Relaxed structures: F-43m ZnS(110) on C2221 Y3TaO7(100)

4 cells of ZnS(110) on 1 of Y3TaO7(100), with [1-10] along [001]; the film is strained by −2.2% and −2.5% in the plane and +2.0% along its normal. The learned potential PET-MAD placed the film on the substrate, for up to three pairs of terminations. DFT then relaxed up to 6 Å on each side of the interface, with the rest of the substrate held and the rest of the film rigid, and the same atoms of each slab alone.

The interface (70 O, 40 S, 10 Ta, 30 Y and 40 Zn atoms), relaxed in r2SCAN+rVV10:
190
Lattice="7.4245 0 0 0 10.4666 0 0 0 51.84" pbc="T T F"
O 3.774 9.032 6.77
Y 2.032 7.79 7.013
Y 5.387 7.5 7.127
O 0.135 6.504 7.197
O 3.511 6.337 7.265
O 4.539 3.683 7.775
O 5.846 8.801 8.643
O 1.843 4.64 8.669
Ta 3.817 4.973 8.714
Y 3.717 10.335 8.69
O 1.893 1.14 8.782
O 5.585 5.987 8.829
O 1.731 8.833 8.785
Ta 0.07 5.366 8.869
O 5.502 1.006 9.069
Y 7.42 10.43 9.193
O 7.055 3.767 9.753
Y 1.805 2.714 10.3
O 0.275 6.437 10.348
O 3.564 6.517 10.348
O 3.789 3.909 10.378
Y 5.551 7.633 10.559
Y 5.457 2.421 10.701
Y 1.97 7.976 10.831
O 0.203 1.313 11.038
O 3.978 9.224 10.978
O 7.219 9.139 11.051
O 3.346 1.372 11.247
Y 3.68 5.197 12.303
Ta 0 0 12.535
Ta 3.712 0 12.52
O 5.568 0.704 12.527
O 5.568 3.781 12.527
O 1.856 3.882 12.527
O 5.568 6.585 12.527
O 1.856 6.686 12.527
O 1.856 9.762 12.527
Y 0 5.233 12.722
O 0.308 1.335 13.9
O 7.117 9.132 13.9
O 3.524 1.288 14.051
O 3.9 9.179 14.051
Y 5.622 2.433 14.262
Y 1.802 8.034 14.262
Y 1.91 2.801 14.518
Y 5.515 7.666 14.518
O 7.236 3.945 14.729
O 0.188 6.521 14.729
O 4.02 3.898 14.881
O 3.405 6.568 14.881
Y 3.712 0 16.058
Ta 3.712 5.233 16.245
O 5.568 1.351 16.253
O 1.856 1.453 16.253
O 1.856 4.529 16.253
Ta 0 5.233 16.261
O 5.568 5.938 16.253
O 5.568 9.014 16.253
O 1.856 9.116 16.253
Y 0 0 16.448
O 7.117 3.898 17.625
O 0.308 6.568 17.625
O 3.9 3.945 17.777
O 3.524 6.521 17.777
Y 1.802 2.801 17.988
Y 5.622 7.666 17.988
Y 5.515 2.433 18.244
Y 1.91 8.034 18.244
O 0.188 1.288 18.455
O 7.236 9.179 18.455
O 3.405 1.335 18.606
O 4.02 9.132 18.606
Y 3.712 5.233 19.784
O 1.829 6.663 19.943
Ta 0.015 0.031 19.986
O 5.572 0.649 19.989
O 5.523 3.769 20.047
O 5.609 6.583 19.96
O 1.847 9.717 19.984
Ta 3.699 10.458 19.955
O 1.909 3.848 20.078
Y 0.034 5.18 20.237
O 0.37 1.397 21.238
O 3.93 9.128 21.448
O 3.508 1.289 21.469
O 7.183 9.214 21.531
Y 1.768 7.964 21.681
Y 5.632 2.365 21.78
Y 5.612 7.639 21.934
O 3.505 6.4 22.036
O 0.177 6.436 22.136
Y 1.931 2.717 22.221
O 7.261 3.826 22.308
O 4.106 3.69 22.809
Y 3.725 10.429 23.347
O 5.659 1.025 23.459
Ta 3.673 5.374 23.558
O 1.806 1.143 23.696
O 5.585 5.865 23.686
O 1.987 8.882 23.709
O 1.901 4.629 23.753
Ta 7.408 5.016 23.833
O 5.332 8.803 23.825
Y 0.009 10.33 23.774
O 0.314 6.639 24.868
O 3.549 6.6 25.064
O 7.04 4.031 25.352
Y 5.767 7.478 25.369
Y 1.793 7.9 25.594
O 7.333 9.075 25.807
Zn 7.229 4.417 27.226
S 1.779 0.738 27.33
S 5.382 0.805 27.322
Zn 7.258 10.003 27.513
S 1.616 5.884 27.591
S 5.448 5.896 27.632
Zn 3.524 4.858 28.018
Zn 3.609 10.188 28.074
Zn 1.671 1.851 29.349
S 7.287 3.257 29.309
Zn 5.467 1.875 29.359
S 7.271 8.596 29.423
S 3.561 3.196 29.52
Zn 1.605 7.136 29.512
Zn 5.496 7.17 29.539
S 3.55 8.445 29.499
Zn 7.279 4.453 31.317
S 1.702 0.663 31.37
S 5.415 0.662 31.367
Zn 3.562 4.515 31.413
S 5.438 5.848 31.418
S 1.69 5.852 31.416
Zn 3.557 9.778 31.425
Zn 7.272 9.779 31.409
Zn 1.706 1.902 33.328
Zn 5.418 1.902 33.328
S 3.562 3.252 33.327
S 7.274 3.252 33.327
Zn 1.706 7.135 33.328
Zn 5.418 7.135 33.328
S 3.562 8.486 33.327
S 7.274 8.486 33.327
S 1.705 0.636 35.265
S 5.418 0.636 35.265
Zn 3.562 4.519 35.265
Zn 7.274 4.519 35.265
S 1.705 5.869 35.265
S 5.418 5.869 35.265
Zn 3.562 9.752 35.265
Zn 7.274 9.752 35.265
Zn 1.706 1.902 37.203
Zn 5.418 1.902 37.203
S 3.562 3.252 37.202
S 7.274 3.252 37.202
Zn 1.706 7.135 37.203
Zn 5.418 7.135 37.203
S 3.562 8.486 37.202
S 7.274 8.486 37.202
S 1.705 0.636 39.14
S 5.418 0.636 39.14
Zn 3.562 4.519 39.14
Zn 7.274 4.519 39.14
S 1.705 5.869 39.14
S 5.418 5.869 39.14
Zn 3.562 9.752 39.14
Zn 7.274 9.752 39.14
Zn 1.705 1.915 41.045
Zn 5.417 1.915 41.045
Zn 1.705 7.148 41.045
Zn 5.417 7.148 41.045
S 3.561 3.274 41.1
S 7.273 3.274 41.1
S 3.561 8.507 41.1
S 7.273 8.507 41.1
S 1.704 0.63 42.977
S 5.416 0.63 42.977
S 1.704 5.863 42.977
S 5.416 5.863 42.977
Zn 3.561 4.503 43.102
Zn 7.273 4.503 43.102
Zn 3.561 9.736 43.102
Zn 7.273 9.736 43.102
Zn 1.7 2.278 44.514
Zn 5.412 2.278 44.514
Zn 1.7 7.511 44.514
Zn 5.412 7.511 44.514
S 3.557 3.36 45.101
S 7.269 3.36 45.101
S 3.557 8.593 45.101
S 7.269 8.593 45.101

The strained slab of F-43m ZnS(110) alone (40 S and 40 Zn atoms), relaxed in r2SCAN+rVV10:
80
Lattice="7.4245 0 0 0 10.4666 0 0 0 32" pbc="T T F"
S 1.707 0.739 7.131
S 5.418 0.736 7.134
S 1.706 5.972 7.132
S 5.418 5.971 7.133
Zn 3.562 4.893 7.721
Zn 7.274 4.893 7.721
Zn 3.562 10.125 7.721
Zn 7.275 10.127 7.722
Zn 1.71 1.881 9.132
Zn 5.423 1.881 9.133
Zn 1.71 7.114 9.132
Zn 5.423 7.115 9.132
S 3.566 3.242 9.26
S 7.278 3.243 9.26
S 3.566 8.476 9.26
S 7.279 8.476 9.261
S 1.711 0.652 11.137
S 5.423 0.652 11.137
S 1.711 5.885 11.137
S 5.423 5.885 11.137
Zn 3.567 4.527 11.189
Zn 7.279 4.527 11.19
Zn 3.567 9.761 11.19
Zn 7.279 9.761 11.19
Zn 1.711 1.894 13.096
Zn 5.423 1.894 13.096
S 3.567 3.244 13.095
S 7.279 3.244 13.095
Zn 1.711 7.128 13.096
Zn 5.423 7.128 13.096
S 3.567 8.478 13.095
S 7.279 8.478 13.095
S 1.711 0.628 15.033
S 5.423 0.628 15.033
Zn 3.567 4.511 15.034
Zn 7.279 4.511 15.034
S 1.711 5.861 15.033
S 5.423 5.861 15.033
Zn 3.567 9.744 15.034
Zn 7.279 9.744 15.034
Zn 1.711 1.894 16.971
Zn 5.423 1.894 16.971
S 3.567 3.244 16.97
S 7.279 3.244 16.97
Zn 1.711 7.128 16.971
Zn 5.423 7.128 16.971
S 3.567 8.478 16.97
S 7.279 8.478 16.97
S 1.711 0.628 18.908
S 5.423 0.628 18.908
Zn 3.567 4.511 18.908
Zn 7.279 4.511 18.908
S 1.711 5.861 18.908
S 5.423 5.861 18.908
Zn 3.567 9.744 18.908
Zn 7.279 9.744 18.908
Zn 1.71 1.907 20.814
Zn 5.422 1.907 20.814
Zn 1.71 7.14 20.814
Zn 5.422 7.14 20.814
S 3.566 3.266 20.868
S 7.278 3.266 20.868
S 3.566 8.499 20.868
S 7.278 8.499 20.868
S 1.709 0.622 22.745
S 5.421 0.622 22.745
S 1.709 5.855 22.745
S 5.421 5.855 22.745
Zn 3.566 4.495 22.87
Zn 7.278 4.495 22.87
Zn 3.566 9.728 22.87
Zn 7.278 9.728 22.87
Zn 1.705 2.27 24.283
Zn 5.417 2.27 24.283
Zn 1.705 7.503 24.283
Zn 5.417 7.503 24.283
S 3.562 3.352 24.869
S 7.274 3.352 24.869
S 3.562 8.585 24.869
S 7.274 8.585 24.869

The interface (70 O, 40 S, 10 Ta, 30 Y and 40 Zn atoms), relaxed in r2SCAN+rVV10:
190
Lattice="7.4245 0 0 0 10.4666 0 0 0 51.2" pbc="T T F"
O 0.417 5.603 6.682
Y 1.812 3.133 6.891
O 3.75 4.046 6.968
Y 1.044 7.568 7.28
O 2.958 6.765 7.435
O 7.15 3.183 7.682
O 2.068 1.515 8.185
O 5.77 9.064 8.291
Ta 7.237 4.912 8.375
Ta 3.646 5.288 8.375
O 5.526 5.796 8.452
O 1.766 9.24 8.513
O 1.81 4.463 8.628
Y 3.766 0.016 8.787
Y 7.321 0.11 8.838
O 5.46 1.238 8.777
O 0.405 6.81 9.208
O 3.897 3.983 9.99
Y 5.637 7.655 9.955
O 3.588 6.558 10.068
O 7.236 4.234 10.238
Y 1.845 2.888 10.258
Y 5.592 2.62 10.414
Y 1.927 7.981 10.457
O 0.251 1.337 10.701
O 4.019 9.201 10.713
O 7.19 9.177 10.718
O 3.355 1.291 10.807
Y 3.761 5.263 11.979
Ta 0 0 12.222
Ta 3.712 0 12.207
O 5.568 0.704 12.215
O 5.568 3.781 12.215
O 1.856 3.882 12.215
O 5.568 6.585 12.215
O 1.856 6.686 12.215
O 1.856 9.762 12.215
Y 0 5.233 12.41
O 0.308 1.335 13.587
O 7.117 9.132 13.587
O 3.524 1.288 13.739
O 3.9 9.179 13.739
Y 5.622 2.433 13.95
Y 1.802 8.034 13.95
Y 1.91 2.801 14.206
Y 5.515 7.666 14.206
O 7.236 3.945 14.417
O 0.188 6.521 14.417
O 4.02 3.898 14.568
O 3.405 6.568 14.568
Y 3.712 0 15.746
O 5.568 1.351 15.941
O 1.856 1.453 15.941
O 1.856 4.529 15.941
Ta 0 5.233 15.948
Ta 3.712 5.233 15.933
O 5.568 5.938 15.941
O 5.568 9.014 15.941
O 1.856 9.116 15.941
Y 0 0 16.135
O 7.117 3.898 17.313
O 0.308 6.568 17.313
O 3.9 3.945 17.464
O 3.524 6.521 17.464
Y 1.802 2.801 17.675
Y 5.622 7.666 17.675
Y 5.515 2.433 17.931
Y 1.91 8.034 17.931
O 0.188 1.288 18.142
O 7.236 9.179 18.142
O 3.405 1.335 18.294
O 4.02 9.132 18.294
Y 3.712 5.233 19.471
Ta 0.005 0.021 19.641
Ta 3.717 0.012 19.645
O 5.605 3.769 19.639
O 1.856 6.642 19.619
O 5.572 0.727 19.668
O 1.834 3.835 19.674
O 5.588 6.591 19.654
O 1.855 9.766 19.679
Y 0.024 5.207 19.837
O 0.292 1.322 21.084
O 7.098 9.202 21.076
O 3.482 1.327 21.169
O 3.981 9.213 21.163
Y 5.546 2.54 21.413
Y 1.861 7.942 21.393
Y 5.542 7.648 21.644
Y 1.89 2.863 21.829
O 3.92 4.046 21.793
O 7.239 3.996 21.83
O 0.184 6.55 21.87
O 3.516 6.623 21.954
Y 0.115 0.004 23.006
Y 3.571 -0.001 23.033
O 1.823 9.154 23.156
O 5.585 6.025 23.33
O 1.833 1.349 23.417
O 5.576 1.258 23.377
O 1.865 4.833 23.356
Ta 0.007 5.247 23.407
Ta 3.728 5.255 23.363
O 5.593 8.937 23.576
O 4.113 3.704 24.397
O 7.033 3.718 24.424
Y 5.565 2.513 25.143
O 0.048 6.413 25.064
O 3.693 6.415 25.057
Y 5.577 7.511 25.08
Zn 3.54 5.46 26.726
Zn 0.179 5.468 26.756
S 1.853 9.595 26.77
S 1.858 4.001 26.864
S 5.563 9.832 26.875
S 5.571 4.427 27.17
Zn 0.128 0.256 27.567
Zn 3.575 0.256 27.572
S 0.008 7.007 28.735
S 3.7 7.001 28.732
Zn 1.857 8.348 28.796
Zn 5.562 8.328 28.878
Zn 1.856 3.28 28.967
S 0.005 1.857 29.096
S 3.707 1.858 29.099
Zn 5.568 3.236 29.062
Zn 0.001 5.878 30.787
Zn 3.705 5.88 30.785
S 1.854 9.596 30.813
S 5.566 9.609 30.828
Zn 0.007 0.487 30.95
S 1.853 4.51 30.9
S 5.565 4.521 30.946
Zn 3.701 0.486 30.951
S 3.709 1.827 32.808
S 7.421 1.827 32.808
Zn 1.853 3.178 32.808
Zn 5.566 3.178 32.808
S 3.709 7.061 32.808
S 7.421 7.061 32.808
Zn 1.853 8.411 32.808
Zn 5.566 8.411 32.808
Zn 3.71 0.561 34.746
Zn 7.422 0.561 34.746
S 1.853 4.444 34.745
S 5.565 4.444 34.745
Zn 3.71 5.794 34.746
Zn 7.422 5.794 34.746
S 1.853 9.677 34.745
S 5.565 9.677 34.745
S 3.709 1.827 36.682
S 7.421 1.827 36.682
Zn 1.853 3.178 36.683
Zn 5.566 3.178 36.683
S 3.709 7.061 36.682
S 7.421 7.061 36.682
Zn 1.853 8.411 36.683
Zn 5.566 8.411 36.683
Zn 3.71 0.561 38.62
Zn 7.422 0.561 38.62
S 1.853 4.444 38.62
S 5.565 4.444 38.62
Zn 3.71 5.794 38.62
Zn 7.422 5.794 38.62
S 1.853 9.677 38.62
S 5.565 9.677 38.62
Zn 1.853 3.165 40.526
Zn 5.565 3.165 40.526
Zn 1.853 8.399 40.526
Zn 5.565 8.399 40.526
S 3.708 1.806 40.58
S 7.421 1.806 40.58
S 3.708 7.04 40.58
S 7.421 7.04 40.58
S 1.851 4.45 42.457
S 5.564 4.45 42.457
S 1.851 9.683 42.457
S 5.564 9.683 42.457
Zn 3.708 0.577 42.583
Zn 7.421 0.577 42.583
Zn 3.708 5.811 42.583
Zn 7.421 5.811 42.583
Zn 1.847 2.802 43.995
Zn 5.559 2.802 43.995
Zn 1.847 8.035 43.995
Zn 5.559 8.035 43.995
S 3.704 1.72 44.581
S 7.417 1.72 44.581
S 3.704 6.953 44.581
S 7.417 6.953 44.581
